Relaxed structures from a DFT study of CO adsorbed on Si(111), with one Cl on each top Si atom

They can include metastable forms and reference structures, such as a clean host or a free molecule. Learned potentials proposed many of the starting structures, and made any amorphous part.

A slab (CCl9H9OSi54), relaxed in r2SCAN+rVV10 with the first 27 atoms held:
74
Lattice="11.531 0 0 -5.7655 9.9862 0 0 0 28" pbc="T T F"
H 1.921 1.11 5
H 5.765 1.11 5
H 9.609 1.11 5
H 0 4.439 5
H 3.843 4.439 5
H 7.687 4.439 5
H -1.922 7.767 5
H 1.921 7.767 5
H 5.765 7.767 5
Si 1.922 1.11 6.495
Si 5.766 1.11 6.495
Si 9.609 1.11 6.495
Si 0 4.438 6.495
Si 3.844 4.438 6.495
Si 7.687 4.438 6.495
Si -1.922 7.767 6.495
Si 1.922 7.767 6.495
Si 5.766 7.767 6.495
Si 0 0 7.28
Si 3.844 0 7.28
Si 7.687 0 7.28
Si -1.922 3.329 7.28
Si 1.922 3.329 7.28
Si 5.766 3.329 7.28
Si -3.844 6.657 7.28
Si 0 6.657 7.28
Si 3.844 6.657 7.28
Si 0 0 9.628
Si 3.844 0 9.628
Si 7.688 -0.001 9.628
Si -1.921 3.329 9.628
Si 1.922 3.328 9.628
Si 5.767 3.329 9.628
Si -3.843 6.658 9.628
Si 0 6.657 9.628
Si 3.844 6.657 9.628
Si 0.001 2.218 10.415
Si 3.845 2.219 10.413
Si 7.689 2.219 10.414
Si -1.922 5.547 10.415
Si 1.922 5.547 10.413
Si 5.767 5.548 10.414
Si -3.843 8.877 10.415
Si 0.001 8.876 10.413
Si 3.845 8.876 10.414
Si 0.001 2.218 12.77
Si 3.844 2.218 12.768
Si 7.689 2.219 12.768
Si -1.922 5.547 12.771
Si 1.921 5.548 12.768
Si 5.767 5.548 12.768
Si -3.843 8.877 12.77
Si 0 8.875 12.768
Si 3.845 8.876 12.769
Si 1.924 1.109 13.541
Si 5.767 1.108 13.534
Si 9.611 1.109 13.539
Si 0.001 4.437 13.54
Si 3.844 4.438 13.534
Si 7.687 4.437 13.54
Si -1.921 7.766 13.54
Si 1.923 7.766 13.538
Si 5.767 7.766 13.539
Cl 1.938 1.115 15.602
Cl 5.773 1.105 15.597
Cl 9.613 1.108 15.6
Cl 0.003 4.436 15.601
Cl 3.846 4.444 15.597
Cl 7.682 4.433 15.602
Cl -1.92 7.767 15.601
Cl 1.924 7.765 15.6
Cl 5.769 7.767 15.601
C 3.954 2.296 18.48
O 4.92 2.864 18.585

A slab (CCl9H9OSi54), relaxed in r2SCAN+rVV10 with the first 27 atoms held:
74
Lattice="11.531 0 0 -5.7655 9.9862 0 0 0 28" pbc="T T F"
H 1.921 1.11 5
H 5.765 1.11 5
H 9.609 1.11 5
H 0 4.439 5
H 3.843 4.439 5
H 7.687 4.439 5
H -1.922 7.767 5
H 1.921 7.767 5
H 5.765 7.767 5
Si 1.922 1.11 6.495
Si 5.766 1.11 6.495
Si 9.609 1.11 6.495
Si 0 4.438 6.495
Si 3.844 4.438 6.495
Si 7.687 4.438 6.495
Si -1.922 7.767 6.495
Si 1.922 7.767 6.495
Si 5.766 7.767 6.495
Si 0 0 7.28
Si 3.844 0 7.28
Si 7.687 0 7.28
Si -1.922 3.329 7.28
Si 1.922 3.329 7.28
Si 5.766 3.329 7.28
Si -3.844 6.657 7.28
Si 0 6.657 7.28
Si 3.844 6.657 7.28
Si 0.001 -0.001 9.629
Si 3.844 -0.001 9.629
Si 7.688 -0.001 9.629
Si -1.921 3.328 9.628
Si 1.923 3.329 9.629
Si 5.766 3.329 9.629
Si -3.843 6.657 9.629
Si 0.001 6.657 9.629
Si 3.844 6.658 9.628
Si 0.001 2.218 10.415
Si 3.845 2.219 10.415
Si 7.688 2.218 10.415
Si -1.921 5.547 10.415
Si 1.923 5.548 10.415
Si 5.766 5.548 10.415
Si -3.842 8.876 10.416
Si 0.001 8.876 10.416
Si 3.845 8.877 10.417
Si 0.001 2.217 12.769
Si 3.845 2.218 12.771
Si 7.689 2.218 12.77
Si -1.921 5.548 12.77
Si 1.924 5.548 12.77
Si 5.766 5.548 12.77
Si -3.842 8.876 12.771
Si 0.001 8.876 12.771
Si 3.845 8.877 12.773
Si 1.924 1.109 13.542
Si 5.767 1.109 13.542
Si 9.611 1.11 13.544
Si 0.003 4.437 13.536
Si 3.846 4.437 13.541
Si 7.688 4.437 13.537
Si -1.92 7.766 13.543
Si 1.923 7.766 13.542
Si 5.767 7.766 13.542
Cl 1.924 1.107 15.603
Cl 5.768 1.107 15.603
Cl 9.612 1.119 15.605
Cl 0.01 4.433 15.599
Cl 3.846 4.437 15.603
Cl 7.685 4.434 15.601
Cl -1.919 7.756 15.604
Cl 1.923 7.765 15.604
Cl 5.769 7.766 15.604
C -1.894 4.63 18.532
O -1.858 5.754 18.476

A slab (CCl9H9OSi54), relaxed in r2SCAN+rVV10 with the first 27 atoms held:
74
Lattice="11.531 0 0 -5.7655 9.9862 0 0 0 28" pbc="T T F"
H 1.921 1.11 5
H 5.765 1.11 5
H 9.609 1.11 5
H 0 4.439 5
H 3.843 4.439 5
H 7.687 4.439 5
H -1.922 7.767 5
H 1.921 7.767 5
H 5.765 7.767 5
Si 1.922 1.11 6.495
Si 5.766 1.11 6.495
Si 9.609 1.11 6.495
Si 0 4.438 6.495
Si 3.844 4.438 6.495
Si 7.687 4.438 6.495
Si -1.922 7.767 6.495
Si 1.922 7.767 6.495
Si 5.766 7.767 6.495
Si 0 0 7.28
Si 3.844 0 7.28
Si 7.687 0 7.28
Si -1.922 3.329 7.28
Si 1.922 3.329 7.28
Si 5.766 3.329 7.28
Si -3.844 6.657 7.28
Si 0 6.657 7.28
Si 3.844 6.657 7.28
Si 0.001 0 9.628
Si 3.844 0 9.628
Si 7.688 0 9.628
Si -1.921 3.329 9.628
Si 1.922 3.328 9.628
Si 5.766 3.328 9.628
Si -3.843 6.657 9.628
Si 0 6.657 9.628
Si 3.844 6.657 9.628
Si 0.001 2.219 10.415
Si 3.845 2.218 10.414
Si 7.689 2.219 10.415
Si -1.921 5.547 10.415
Si 1.923 5.547 10.414
Si 5.767 5.547 10.414
Si -3.843 8.876 10.414
Si 0.001 8.876 10.415
Si 3.845 8.876 10.414
Si 0.001 2.219 12.77
Si 3.845 2.218 12.769
Si 7.688 2.219 12.771
Si -1.921 5.547 12.771
Si 1.923 5.548 12.769
Si 5.767 5.547 12.769
Si -3.842 8.876 12.769
Si 0.001 8.876 12.77
Si 3.844 8.877 12.769
Si 1.923 1.109 13.54
Si 5.767 1.109 13.541
Si 9.61 1.109 13.541
Si 0.002 4.438 13.541
Si 3.845 4.437 13.537
Si 7.688 4.438 13.541
Si -1.92 7.766 13.541
Si 1.923 7.766 13.539
Si 5.766 7.767 13.537
Cl 1.924 1.108 15.602
Cl 5.768 1.107 15.602
Cl 9.612 1.107 15.602
Cl 0.005 4.439 15.603
Cl 3.851 4.436 15.6
Cl 7.686 4.439 15.603
Cl -1.919 7.766 15.602
Cl 1.926 7.765 15.601
Cl 5.769 7.764 15.6
O 4.599 6.265 18.54
C 3.603 6.787 18.6
